Relaxed surfaces of Co4Ga (P-1)

Miller indices refer to the conventional cell with roughly a = 4.4 Å, b = 6.7 Å, c = 8.7 Å, alpha = 102.3°, beta = 99.6°, gamma = 109.0°. A slab's termination, or an adsorbate's site, needn't be the most stable one. Unless it was free, the lattice is the bulk crystal's, which may come from another functional.

A (001) slab (32 Co and 8 Ga atoms, net moment 54.8 μB), relaxed in r2SCAN with the first 20 atoms held:
40
Lattice="4.3903 0 0 2.1105 6.2888 0 0 0 28.5278" pbc="T T F"
Ga 1.982 0.903 11.165
Co 4.154 2.189 11.169
Co 1.946 3.413 11.189
Co 4.124 4.65 11.192
Co 6.309 5.938 11.187
Co 0.533 0.959 13.23
Co 2.711 2.196 13.234
Co 4.849 5.959 13.235
Co 4.893 3.419 13.254
Ga 2.675 4.705 13.258
Ga 3.484 0.945 15.27
Co 1.291 2.256 15.303
Co 3.447 3.497 15.31
Co 5.601 4.722 15.326
Co 3.424 5.984 15.335
Co 2.025 3.59 17.348
Co 2.049 1.029 17.379
Ga 4.246 2.341 17.413
Co 4.239 4.852 17.356
Co 6.393 6.077 17.373
Ga 4.822 3.306 6.737
Co 2.633 2.018 7.126
Co 0.485 0.79 7.152
Co 2.641 4.567 7.157
Co 4.802 5.865 7.15
Co 3.463 0.909 9.082
Co 1.219 2.123 9.084
Co 3.372 3.343 9.135
Co 3.342 5.926 9.096
Ga 5.548 4.649 9.15
Co 2.764 2.331 19.444
Ga 2.786 4.874 19.397
Co 4.96 6.179 19.432
Co 0.627 1.114 19.454
Co 4.988 3.593 19.49
Co 3.558 1.168 21.412
Co 3.495 3.669 21.438
Co 5.645 4.932 21.413
Co 3.459 6.198 21.403
Ga 1.339 2.399 21.782

A (120) slab (80 Co and 20 Ga atoms, net moment 139 μB), relaxed in r2SCAN:
100
Lattice="8.681 0 0 0.0036 12.7234 0 0 0 22.3866" pbc="T T F"
Ga 5.954 11.43 6.744
Ga 1.572 1.273 6.789
Ga 3.799 5.05 6.783
Ga 8.123 7.632 6.807
Co 3.727 2.521 7.109
Co 1.615 3.81 7.148
Co 5.962 3.796 7.129
Co 6.011 6.252 7.084
Co 1.624 6.352 7.134
Co 3.792 0.037 7.153
Co 8.132 -0.001 7.168
Co 5.96 1.256 7.179
Co 8.109 2.58 7.205
Co 8.117 5.079 7.189
Co 3.829 7.58 7.17
Co 1.628 8.89 7.163
Co 5.921 8.852 7.182
Co 3.792 10.161 7.186
Co 8.146 10.153 7.183
Co 1.611 11.451 7.219
Co 0.925 0.045 9.131
Co 3.047 1.249 9.09
Co 7.447 1.253 9.141
Co 0.907 2.508 9.14
Ga 5.204 2.564 9.124
Co 3.071 3.838 9.142
Co 7.407 3.801 9.138
Co 5.265 5.118 9.082
Co 3.077 6.326 9.089
Co 7.378 6.405 9.141
Co 0.878 7.627 9.096
Co 5.317 7.618 9.098
Co 7.414 8.867 9.142
Co 0.964 10.198 9.133
Co 5.274 10.16 9.121
Co 3.14 11.432 9.122
Co 5.23 12.704 9.145
Ga 0.878 5.078 9.199
Ga 3.104 8.87 9.163
Ga 7.429 11.436 9.168
Co 2.457 2.559 11.148
Ga 4.563 6.379 11.13
Co 0.29 1.296 11.201
Co 4.59 1.256 11.175
Co 0.258 3.808 11.208
Co 4.586 3.822 11.23
Co 2.416 5.096 11.178
Co 6.77 5.082 11.157
Co 0.218 6.345 11.239
Co 2.385 7.607 11.185
Co 6.766 7.648 11.212
Ga 0.238 8.913 11.192
Co 4.632 8.923 11.177
Co 2.426 10.164 11.2
Co 6.725 10.185 11.227
Co 4.635 11.442 11.16
Co 0.252 11.463 11.187
Ga 2.44 12.715 11.195
Co 6.727 12.704 11.21
Ga 6.793 2.525 11.256
Co 3.942 0.036 13.245
Ga 8.251 0.034 13.224
Co 3.977 2.499 13.246
Ga 1.797 3.826 13.188
Co 3.949 5.103 13.248
Co 8.284 5.066 13.245
Co 1.768 6.395 13.247
Co 3.909 7.651 13.245
Co 6.129 8.923 13.241
Ga 3.93 10.192 13.219
Co 1.797 1.277 13.291
Co 6.039 1.286 13.288
Co 8.278 2.578 13.298
Co 6.09 3.786 13.305
Ga 6.151 6.34 13.263
Co 8.308 7.655 13.297
Co 1.749 8.859 13.256
Co 8.219 10.195 13.265
Co 1.715 11.43 13.253
Co 6.086 11.467 13.265
Co 1.046 0.014 15.223
Co 5.435 0.051 15.205
Co 7.526 1.324 15.217
Co 3.238 3.825 15.198
Co 1.06 5.094 15.238
Co 3.247 6.324 15.182
Co 5.395 7.648 15.207
Co 3.224 8.905 15.218
Co 7.563 8.867 15.234
Co 1.068 10.176 15.167
Co 3.213 11.474 15.204
Co 7.568 11.466 15.2
Co 1.051 2.552 15.253
Co 5.345 2.652 15.303
Co 5.394 5.108 15.257
Co 7.628 6.382 15.278
Ga 3.232 1.272 15.58
Ga 7.557 3.854 15.604
Ga 1.102 7.631 15.598
Ga 5.405 10.197 15.643

A (001) slab (32 Co and 8 Ga atoms, net moment 55 μB), relaxed in r2SCAN:
40
Lattice="4.3903 0 0 2.1105 6.2888 0 0 0 28.5273" pbc="T T F"
Ga 0.399 0.693 6.763
Co 2.609 1.946 7.111
Co 4.802 3.216 7.136
Co 2.564 4.485 7.115
Co 4.705 5.732 7.124
Co 3.365 0.699 9.113
Co 1.117 1.939 9.073
Ga 3.283 3.244 9.134
Co 5.458 4.539 9.091
Co 3.255 5.769 9.083
Co 1.839 3.276 11.148
Ga 1.886 0.74 11.178
Co 4.058 1.994 11.16
Co 4.018 4.526 11.166
Co 6.21 5.738 11.175
Co 0.421 0.755 13.248
Ga 4.804 3.268 13.191
Co 2.608 4.578 13.226
Co 4.769 5.82 13.231
Co 2.635 2.019 13.258
Co 3.444 0.887 15.279
Co 1.207 2.112 15.296
Co 3.367 3.353 15.301
Ga 5.561 4.663 15.336
Co 3.34 5.912 15.269
Ga 1.978 0.903 17.349
Co 4.156 2.193 17.353
Co 1.957 3.405 17.362
Co 4.136 4.656 17.379
Co 6.308 5.937 17.367
Co 0.499 0.944 19.415
Co 2.72 2.163 19.444
Co 4.908 3.392 19.436
Ga 2.692 4.688 19.394
Co 4.858 5.992 19.454
Co 1.271 2.2 21.403
Co 3.411 3.447 21.412
Co 5.563 4.715 21.391
Co 3.366 5.985 21.417
Ga 3.465 0.95 21.764

A (01-1) slab (32 Co and 8 Ga atoms, net moment 55.5 μB), relaxed in r2SCAN:
40
Lattice="4.3903 0 0 -0.7924 9.1626 0 0 0 25.0273" pbc="T T F"
Ga -0.317 7.893 7.102
Co 0.401 5.55 7.475
Co 1.026 3.096 7.77
Co 1.811 0.708 7.989
Ga 2.59 4.935 8.226
Co 1.865 7.419 8.163
Co 3.243 2.504 8.673
Co 3.993 0.17 8.892
Co -0.419 6.837 9.368
Co 0.276 4.42 9.612
Co 1.021 2.001 9.839
Co 0.956 8.72 10.043
Co 1.758 6.289 10.35
Co 2.469 3.899 10.641
Ga 3.199 1.462 10.939
Co 3.162 8.208 11.162
Co 3.882 5.759 11.539
Co 0.247 3.338 11.801
Co 0.989 0.918 12.092
Ga 0.945 7.7 12.347
Ga 1.691 5.182 12.68
Co 2.44 2.8 12.936
Co 3.181 0.381 13.226
Co 3.144 7.122 13.488
Co 3.865 4.674 13.865
Ga 0.229 2.257 14.088
Co 0.167 8.982 14.386
Co 0.878 6.593 14.677
Co 1.68 4.162 14.984
Co 2.407 1.718 15.188
Co 2.36 8.461 15.415
Co 3.055 6.044 15.659
Co 3.826 3.549 16.136
Co 0.186 1.214 16.354
Ga 0.046 7.946 16.801
Co 0.771 5.463 16.865
Co 1.618 3.01 17.038
Co 2.403 0.623 17.258
Co 2.235 7.331 17.553
Ga 2.953 4.988 17.925

A (1-21) slab (64 Co and 16 Ga atoms, net moment 111.4 μB), relaxed in r2SCAN:
80
Lattice="9.0449 0 0 3.3269 8.574 0 0 0 25.5808" pbc="T T F"
Ga 1.979 4.731 7.322
Co 8.584 4.941 7.304
Co 9.992 7.082 7.332
Co 8.214 0.45 7.485
Co 9.607 2.586 7.604
Co 3.315 6.833 7.815
Co 1.478 0.386 7.997
Ga 5.79 6.641 8.017
Ga 3.992 0.248 8.131
Co 2.962 2.531 8.079
Co 4.276 4.63 8.266
Co 5.265 2.357 8.682
Co 6.69 4.488 8.793
Co 8.144 6.606 8.932
Co 6.299 0.099 8.999
Ga 7.69 2.227 9.087
Co 9.197 4.243 9.404
Co 10.635 6.329 9.463
Co 12.14 8.449 9.652
Co 1.153 1.993 9.794
Co 2.535 4.083 9.926
Co 4.019 6.254 10.09
Co 5.526 8.284 10.209
Co 3.584 1.802 10.324
Ga 4.995 3.951 10.571
Co 6.43 6.085 10.679
Co 7.885 8.175 10.8
Co 6.028 1.701 11.003
Co 7.443 3.786 11.091
Ga 8.871 5.854 11.26
Ga 10.387 8.038 11.363
Co 8.473 1.541 11.513
Co 9.93 3.606 11.693
Co 2.329 5.706 11.83
Co 3.786 7.806 11.96
Ga 1.882 1.327 12.131
Co 3.287 3.43 12.266
Co 4.732 5.56 12.431
Co 6.258 7.64 12.575
Co 4.338 1.189 12.67
Co 5.721 3.292 12.91
Co 7.129 5.415 13.006
Co 8.654 7.495 13.15
Co 6.772 1.051 13.315
Ga 8.177 3.154 13.45
Co 9.6 5.249 13.621
Co 11.058 7.349 13.751
Co 9.175 0.875 13.888
Co 1.587 2.94 14.068
Ga 2.999 5.017 14.218
Ga 4.515 7.2 14.32
Co 2.616 0.695 14.49
Co 4.031 2.78 14.577
Co 5.501 4.88 14.781
Co 6.956 6.969 14.902
Ga 5.064 0.53 15.01
Co 6.476 2.679 15.257
Co 7.861 4.771 15.372
Co 9.368 6.801 15.491
Co 7.524 0.398 15.654
Co 8.907 2.488 15.787
Co 10.291 4.605 15.929
Co 2.751 6.726 16.118
Co 0.863 0.238 16.177
Ga 2.369 2.254 16.494
Co 3.76 4.382 16.582
Co 5.243 6.449 16.649
Co 6.697 8.566 16.788
Co 4.794 2.124 16.899
Co 9.11 8.425 17.315
Ga 6.068 4.233 17.45
Co 7.097 1.95 17.501
Co 8.581 4.095 17.584
Ga 7.596 6.413 17.563
Co 10.072 6.222 17.766
Co 9.497 1.894 17.977
Co 1.845 4.031 18.096
Co 3.395 5.973 18.249
Co 4.802 8.114 18.277
Ga 11.407 8.324 18.259

A (11-3) slab (80 Co and 20 Ga atoms, net moment 138.9 μB), relaxed in r2SCAN:
100
Lattice="9.1674 0 0 -1.0505 10.4743 0 0 0 25.7192" pbc="T T F"
Co 1.874 2.356 7.346
Co 2.38 4.864 7.286
Ga -0.195 5.299 7.439
Co 0.468 10.347 7.432
Co 0.113 7.83 7.518
Co 8.607 2.765 7.701
Co 8.275 0.216 7.812
Co 6.906 8.16 7.915
Ga 6.163 3.181 7.977
Co 6.554 5.653 7.982
Ga 5.785 0.536 8.09
Co 4.513 8.524 8.327
Co 4.114 6.074 8.364
Co 3.752 3.442 8.493
Ga 2.075 8.876 8.539
Co 3.356 0.959 8.579
Co 1.556 6.42 8.872
Co 1.164 3.877 9.045
Co 0.788 1.322 9.136
Co -0.591 9.268 9.286
Co 8.292 6.748 9.444
Co 7.525 1.705 9.622
Co 7.904 4.251 9.574
Co 6.149 9.646 9.752
Ga 5.808 7.103 9.892
Co 5.452 4.58 9.975
Co 5.106 2.07 10.084
Co 3.683 10.016 10.183
Co 3.322 7.514 10.268
Ga 2.987 5.024 10.398
Ga 2.598 2.38 10.505
Co 1.219 10.364 10.6
Co 0.86 7.885 10.733
Co 0.5 5.341 10.898
Co 0.103 2.831 11.018
Ga 8.926 0.293 11.17
Co 7.523 8.239 11.295
Co 7.17 5.693 11.417
Co 6.813 3.158 11.462
Co 6.431 0.644 11.608
Co 5.08 8.616 11.77
Co 4.355 3.539 11.948
Co 4.7 6.09 11.902
Co 4.008 1.015 12.072
Ga 2.605 8.977 12.198
Co 2.28 6.459 12.341
Co 1.901 3.937 12.448
Co 1.555 1.394 12.548
Co 0.137 9.358 12.666
Ga -0.204 6.872 12.786
Ga 8.54 4.24 12.934
Co 8.198 1.754 13.053
Co 6.781 9.718 13.171
Co 6.435 7.175 13.271
Co 6.056 4.653 13.378
Ga 5.73 2.135 13.521
Co 4.328 10.097 13.647
Co 3.635 5.022 13.817
Co 3.98 7.573 13.771
Co 3.256 2.496 13.949
Co 1.905 10.468 14.111
Co 1.165 5.419 14.302
Co 1.523 7.954 14.257
Co 0.813 2.873 14.424
Ga 0.46 0.344 14.549
Co 8.233 8.281 14.701
Co 7.835 5.771 14.821
Co 7.476 3.227 14.986
Co 7.117 0.748 15.119
Ga 5.737 8.732 15.215
Ga 5.349 6.088 15.321
Co 4.653 1.096 15.536
Co 5.014 3.598 15.451
Co 3.23 9.042 15.635
Co 2.883 6.532 15.744
Ga 2.527 4.009 15.827
Co 2.186 1.466 15.967
Co 0.432 6.861 16.145
Co 0.811 9.407 16.097
Co 0.044 4.364 16.275
Co 8.927 1.844 16.434
Co 7.548 9.79 16.583
Co 7.171 7.235 16.675
Co 6.78 4.692 16.847
Co 4.98 10.153 17.14
Ga 6.26 2.236 17.18
Co 4.584 7.67 17.226
Co 3.823 2.588 17.392
Co 4.222 5.038 17.355
Ga 3.601 0.102 17.63
Co 1.781 5.459 17.737
Ga 2.173 7.931 17.742
Co 1.429 2.952 17.804
Co 1.111 0.422 17.907
Co -0.271 8.347 18.018
Co 8.222 3.282 18.202
Co 7.868 0.765 18.287
Ga 8.531 5.813 18.28
Co 5.955 6.248 18.433
Co 6.461 8.756 18.373

A (111) slab (80 Co and 20 Ga atoms, net moment 138.6 μB), relaxed in r2SCAN:
100
Lattice="9.1674 0 0 2.5598 9.9827 0 0 0 26.3186" pbc="T T F"
Co 2.185 0.469 7.29
Ga 8.899 0.011 7.372
Co 10.325 7.729 7.422
Co 6.792 5.226 7.529
Co 2.997 2.823 7.672
Ga 1.683 4.803 7.687
Ga 5.424 7.219 7.837
Co 7.985 7.38 7.823
Co 0.73 2.305 7.982
Co 4.363 4.856 7.953
Co 9.072 9.656 8.109
Co 7.526 1.885 8.351
Ga 5.065 1.637 8.511
Co 6.594 9.322 8.517
Co 3.084 6.757 8.635
Co 8.593 4.181 8.697
Co 4.099 8.943 9.006
Co 6.175 3.77 9.246
Co 9.698 6.32 9.164
Co 2.668 1.257 9.405
Co 10.861 8.611 9.54
Co 7.207 5.965 9.705
Co 9.317 0.865 9.82
Co 3.798 3.411 9.813
Co 4.827 5.669 10.126
Ga 8.34 8.254 10.055
Co 1.281 3.142 10.203
Co 6.838 0.537 10.365
Co 5.86 7.922 10.431
Ga 2.358 5.343 10.583
Ga 7.941 2.771 10.66
Co 4.392 0.23 10.798
Co 3.383 7.605 10.997
Co 9.023 5.034 11.114
Co 5.46 2.437 11.233
Ga 4.469 9.856 11.337
Co 10.109 7.252 11.514
Co 6.533 4.639 11.629
Co 2.99 2.144 11.728
Co 11.143 9.534 11.827
Co 7.646 6.881 12.01
Co 4.076 4.287 12.15
Co 0.535 1.785 12.185
Co 8.708 9.163 12.35
Ga 5.152 6.564 12.466
Co 1.636 3.982 12.602
Co 7.231 1.418 12.728
Co 6.232 8.803 12.809
Co 2.686 6.229 12.98
Ga 8.328 3.686 13.15
Ga 4.712 1.058 13.169
Co 3.746 8.497 13.339
Co 9.367 5.923 13.51
Co 5.808 3.325 13.591
Co 2.236 0.761 13.716
Ga 10.447 8.161 13.853
Co 6.892 5.563 13.969
Co 3.337 2.958 14.134
Co 8.964 0.456 14.169
Co 7.953 7.845 14.308
Co 4.457 5.192 14.492
Co 0.882 2.599 14.591
Co 6.507 0.104 14.689
Co 5.49 7.474 14.804
Ga 1.963 4.87 14.982
Co 7.579 2.306 15.086
Co 6.576 9.692 15.205
Co 3.049 7.12 15.321
Co 8.647 4.513 15.52
Ga 5.099 1.972 15.659
Ga 4.074 9.382 15.736
Co 9.739 6.804 15.888
Co 6.201 4.206 15.953
Co 2.59 1.601 16.116
Co 10.772 9.057 16.193
Ga 7.259 6.472 16.263
Co 9.242 1.333 16.505
Co 3.722 3.879 16.499
Co 8.392 8.761 16.614
Co 4.738 6.115 16.778
Co 1.204 3.486 16.914
Co 6.864 0.974 17.073
Co 5.901 8.406 17.154
Co 2.332 5.783 17.313
Co 4.446 0.563 17.622
Co 3.348 7.969 17.684
Ga 7.974 3.106 17.808
Co 9.005 5.404 17.802
Co 5.514 2.858 17.967
Co 6.527 5.07 18.209
Co 3.142 2.438 18.337
Co 11.236 9.87 18.365
Co 7.614 7.346 18.496
Ga 10.176 7.507 18.481
Co 0.875 1.921 18.646
Ga 4.749 9.923 18.632
Co 8.807 9.5 18.789
Ga 4.141 4.732 18.947
Co 5.274 6.997 18.897
Co 1.687 4.274 19.028

A (01-4) slab (80 Co and 20 Ga atoms, net moment 137.9 μB), relaxed in r2SCAN:
100
Lattice="4.3903 0 0 1.6568 24.2804 0 0 0 25.3918" pbc="T T F"
Ga 3.577 21.729 7.133
Co 2.714 9.44 7.26
Co 4.894 8.391 7.631
Co 5.763 20.507 7.644
Co 2.724 7.251 8.05
Co 3.566 19.385 8.021
Ga 4.208 12.72 8.16
Co 3.392 0.577 8.363
Co 1.383 18.244 8.449
Ga 2.694 4.752 8.463
Co 0.494 6.032 8.482
Co 2.042 11.5 8.578
Co 2.842 23.752 8.58
Co 4.232 10.369 8.841
Co 3.504 17.061 8.814
Ga 1.27 15.795 8.855
Co 5.005 22.545 8.927
Co 0.495 3.712 9.275
Co 1.921 9.227 9.388
Co 2.748 21.341 9.419
Co 3.439 14.699 9.512
Co 2.662 2.559 9.648
Co 4.158 8.056 9.851
Ga 4.927 20.18 9.91
Co 0.485 1.421 10
Co 1.243 13.552 9.972
Ga 1.937 6.881 10.312
Co 2.718 18.969 10.3
Co 2.598 0.256 10.502
Co 3.396 12.373 10.465
Co 4.093 5.664 10.733
Co 4.892 17.798 10.658
Co 1.196 11.208 10.823
Ga 2.056 23.267 10.862
Co 2.63 16.632 11.014
Co 1.88 4.512 11.1
Ga 3.381 10.002 11.248
Co 4.218 22.117 11.329
Co 4.865 15.445 11.409
Co 4.029 3.365 11.506
Co 1.167 8.808 11.766
Co 2.033 20.903 11.79
Co 1.881 2.19 11.945
Ga 2.666 14.291 11.929
Co 3.349 7.616 12.224
Co 4.173 19.755 12.2
Co 4.852 13.083 12.345
Ga 4.062 1.051 12.434
Co 1.129 6.445 12.618
Co 1.922 18.577 12.572
Co 2.638 11.922 12.774
Co 3.502 24.07 12.82
Co 3.306 5.283 13.047
Ga 4.095 17.316 12.958
Co 4.809 10.75 13.168
Co 5.641 22.892 13.192
Co 1.886 16.177 13.447
Ga 1.101 4.075 13.462
Co 2.601 9.559 13.626
Co 3.391 21.744 13.602
Co 4.129 15.001 13.886
Co 3.293 2.922 13.983
Ga 4.776 8.364 14.144
Co 5.597 20.53 14.063
Co 1.887 13.855 14.292
Co 1.137 1.734 14.378
Ga 3.368 19.38 14.53
Co 2.572 7.159 14.569
Co 3.266 0.569 14.734
Co 4.065 12.702 14.658
Co 4.762 5.994 14.927
Co 5.559 18.111 14.89
Ga 1.83 11.485 15.08
Co 2.706 23.678 15.091
Co 2.524 4.815 15.419
Co 3.282 16.946 15.392
Co 4 10.31 15.541
Ga 4.888 22.467 15.482
Co 1.105 15.808 15.743
Co 0.328 3.668 15.879
Co 1.847 9.14 16.003
Co 2.676 21.306 15.973
Co 3.273 14.655 16.117
Ga 2.497 2.572 16.536
Co 4.809 20.102 16.464
Co 0.263 1.305 16.578
Co 3.926 7.998 16.551
Co 1.726 6.867 16.814
Co 2.582 18.895 16.812
Co 2.385 0.123 16.942
Co 3.274 12.335 16.91
Ga 1.073 13.615 16.928
Co 4.766 17.79 17.029
Ga 3.95 5.647 17.232
Co 1.044 11.115 17.342
Co 1.858 23.262 17.371
Co 4.052 22.14 17.748
Co 3.264 9.975 17.761
Co 1.053 8.926 18.132
Ga 1.847 20.918 18.258

A (013) slab (80 Co and 20 Ga atoms, net moment 138.3 μB), relaxed in r2SCAN with the first 40 atoms held:
100
Lattice="4.3903 0 0 -1.1313 22.7425 0 0 0 26.4723" pbc="T T F"
Co -0.503 11.704 10.996
Ga 2.522 6.293 11.071
Ga 1.173 0.956 11.29
Co 3.067 18.288 11.365
Co 1.682 12.906 11.46
Co 0.329 7.503 11.578
Co 3.344 2.144 11.683
Ga 0.851 19.464 11.799
Co -0.53 14.058 11.912
Co 2.485 8.657 12.035
Co 1.166 3.317 12.15
Co 3.023 20.661 12.27
Co 1.652 15.191 12.375
Co 0.249 9.792 12.495
Co 3.321 4.452 12.61
Co 0.815 21.793 12.733
Ga -0.567 16.387 12.846
Co 2.462 10.965 12.962
Co 1.087 5.606 13.067
Co 4.124 0.203 13.185
Co 1.607 17.563 13.28
Ga 0.242 12.152 13.355
Co 1.919 1.405 13.649
Ga 3.284 6.816 13.574
Co -0.598 18.766 13.744
Co 2.439 13.362 13.862
Co 1.064 8.004 13.968
Ga 4.093 2.581 14.083
Co 1.58 19.917 14.196
Co 0.205 14.516 14.319
Co 3.277 9.176 14.434
Co 1.874 3.778 14.554
Co -0.628 21.05 14.659
Co 2.36 15.651 14.78
Co 1.041 10.312 14.894
Co 4.056 4.91 15.017
Ga 1.544 22.246 15.13
Co 0.182 16.824 15.246
Co 3.197 11.465 15.351
Co 1.844 6.062 15.47
Co -0.531 18.793 7.297
Co 1.626 19.845 7.668
Co 3.154 9.061 7.948
Co -0.624 20.967 8.117
Ga 3.921 4.662 8.322
Co 0.99 10.103 8.321
Ga 0.447 0.688 8.484
Co 1.522 22.124 8.509
Co 3.19 11.297 8.743
Co -0.015 16.756 8.719
Co 1.697 5.832 8.807
Ga 2.195 17.734 8.851
Co 3.88 7.013 9.128
Co 0.981 12.466 9.15
Ga 3.13 13.76 9.243
Co 2.636 1.634 9.383
Co 0.088 19.069 9.467
Co 1.641 8.147 9.556
Co 0.391 2.839 9.753
Co 2.331 20.217 9.892
Co 0.882 14.777 10.003
Co 3.884 9.269 10.101
Co 2.543 3.944 10.227
Co 0.101 21.385 10.361
Co 3.054 15.888 10.472
Ga 1.693 10.501 10.609
Co 0.369 5.105 10.691
Co 2.264 22.489 10.799
Co 0.906 17.076 10.917
Co 0.48 0.712 15.562
Ga 2.368 18.021 15.688
Ga 0.989 12.638 15.832
Co -0.332 7.215 15.926
Co 2.651 1.887 16.038
Co 0.146 19.224 16.121
Co 3.145 13.844 16.229
Ga 1.853 8.451 16.321
Co 0.437 3.008 16.495
Co 2.288 20.392 16.588
Co 0.971 14.987 16.681
Co -0.347 9.683 16.819
Co 2.609 4.209 16.883
Co 0.064 21.541 16.986
Co 3.121 16.091 17.182
Co 1.891 10.803 17.37
Co 3.511 0.023 17.491
Co 0.889 17.274 17.559
Ga 0.396 5.204 17.652
Co 2.563 6.482 17.778
Co -0.347 11.939 17.796
Ga 1.318 1.181 17.976
Co 1.831 13.112 18.105
Co 0.337 7.666 18.173
Ga 3.096 18.244 18.447
Co 0.906 19.508 18.388
Co 2.542 8.856 18.614
Ga -0.387 14.283 18.603
Co 3.123 20.74 18.766
Co 0.371 9.892 18.978
Co 1.001 21.718 19.098

A (-111) slab (48 Co and 12 Ga atoms, net moment 83.6 μB), relaxed in r2SCAN with the first 22 atoms held:
60
Lattice="6.6335 0 0 -1.2249 9.0311 0 0 0 25.2298" pbc="T T F"
Ga 2.18 2.719 10.606
Co 1.239 5.039 10.817
Co 0.329 7.359 11.008
Ga 0.614 0.647 11.218
Co -0.228 3.025 11.397
Ga 5.506 5.353 11.588
Co 4.577 7.695 11.766
Co 4.869 1.024 11.933
Co 4.055 3.331 12.151
Co 3.105 5.717 12.344
Co 2.183 8.056 12.536
Co 2.556 1.351 12.728
Co 1.634 3.698 12.903
Co 0.782 6.024 13.096
Co -0.14 8.363 13.287
Co 0.136 1.718 13.481
Co 5.955 4.025 13.699
Co 5.022 6.385 13.866
Ga 4.093 8.727 14.043
Co 4.418 2.024 14.234
Ga 3.577 4.402 14.413
Co 2.636 6.722 14.624
Co -0.257 3.349 7.304
Ga 4.526 7.961 7.376
Ga 3.927 3.636 7.502
Co 5.437 5.641 7.462
Co 4.961 1.299 7.739
Co 3.092 5.992 8.032
Co 2.213 8.376 8.225
Co 2.611 1.626 8.329
Co 1.703 4.051 8.501
Co 0.756 6.325 8.704
Co -0.103 8.666 8.82
Co 0.259 1.948 9.091
Co 6.028 4.309 9.353
Co 5.101 6.715 9.522
Co 5.388 0.018 9.683
Co 4.563 2.356 9.875
Co 3.633 4.684 10.013
Ga 2.692 7.034 10.252
Co 3.023 0.343 10.413
Co 2.957 0.011 14.82
Ga 2.01 2.331 15
Co 1.165 4.704 15.215
Ga 0.275 7.034 15.343
Co 0.553 0.373 15.568
Co -0.367 2.71 15.743
Co 5.417 5.04 15.927
Co 4.515 7.438 16.159
Co 4.844 0.766 16.384
Co 3.986 3.081 16.575
Co 3.072 5.428 16.76
Co 2.25 7.781 16.896
Co 2.55 1.06 17.02
Co 1.626 3.439 17.234
Co 0.743 5.78 17.406
Co -0.118 8.12 17.487
Ga 0.223 1.421 17.87
Co 5.977 3.809 17.852
Ga 5.014 6.174 18.163

A (10-1) slab (48 Co and 12 Ga atoms, net moment 83.2 μB), relaxed in r2SCAN:
60
Lattice="6.6893 0 0 -3.2311 8.5218 0 0 0 25.8145" pbc="T T F"
Ga 0.583 1.092 7.184
Co -0.755 3.15 7.284
Ga 0.122 5.507 7.466
Co -1.219 7.626 7.61
Co 1.548 3.426 7.929
Co 2.944 1.36 8.138
Co 1.082 7.755 8.24
Co 2.464 5.71 8.472
Co 3.913 3.615 8.624
Co 5.251 1.506 8.778
Co 3.436 7.972 8.987
Co -1.918 5.905 9.118
Co -0.509 3.929 9.444
Co 0.965 1.751 9.629
Co -0.949 8.242 9.807
Co 0.487 6.115 9.967
Ga 1.899 4.021 10.266
Co 3.303 1.966 10.42
Ga 1.429 8.367 10.594
Co 2.858 6.308 10.796
Co 4.264 4.263 11.017
Ga 5.716 2.211 11.203
Co 0.371 0.071 11.379
Ga -1.454 6.526 11.56
Co -0.033 4.456 11.84
Co 1.391 2.359 12.073
Co 2.727 0.303 12.197
Co 0.949 6.711 12.403
Co 2.376 4.64 12.641
Co 3.74 2.563 12.789
Co 5.15 0.484 13.026
Co 3.283 6.928 13.173
Co 4.71 4.857 13.412
Co -0.527 2.743 13.618
Co 0.81 0.688 13.741
Co -0.998 7.113 13.975
Ga 0.423 5.042 14.254
Co 1.829 2.976 14.436
Ga 3.174 0.835 14.612
Co 1.395 7.306 14.797
Co 2.801 5.261 15.019
Ga 4.23 3.201 15.22
Co 5.586 1.08 15.394
Ga 3.76 7.547 15.549
Co -1.518 5.453 15.848
Co -0.082 3.327 16.007
Co 1.235 1.295 16.185
Co -0.522 7.639 16.371
Co 0.887 5.664 16.696
Co 2.223 3.596 16.827
Co 3.638 1.541 17.036
Co 1.746 7.953 17.191
Co 3.194 5.858 17.342
Co 4.577 3.813 17.574
Co 5.946 1.686 17.677
Co -2.579 8.143 17.885
Co 0.188 3.942 18.204
Ga -1.153 6.061 18.349
Co -0.276 8.419 18.531
Ga 1.618 1.955 18.631
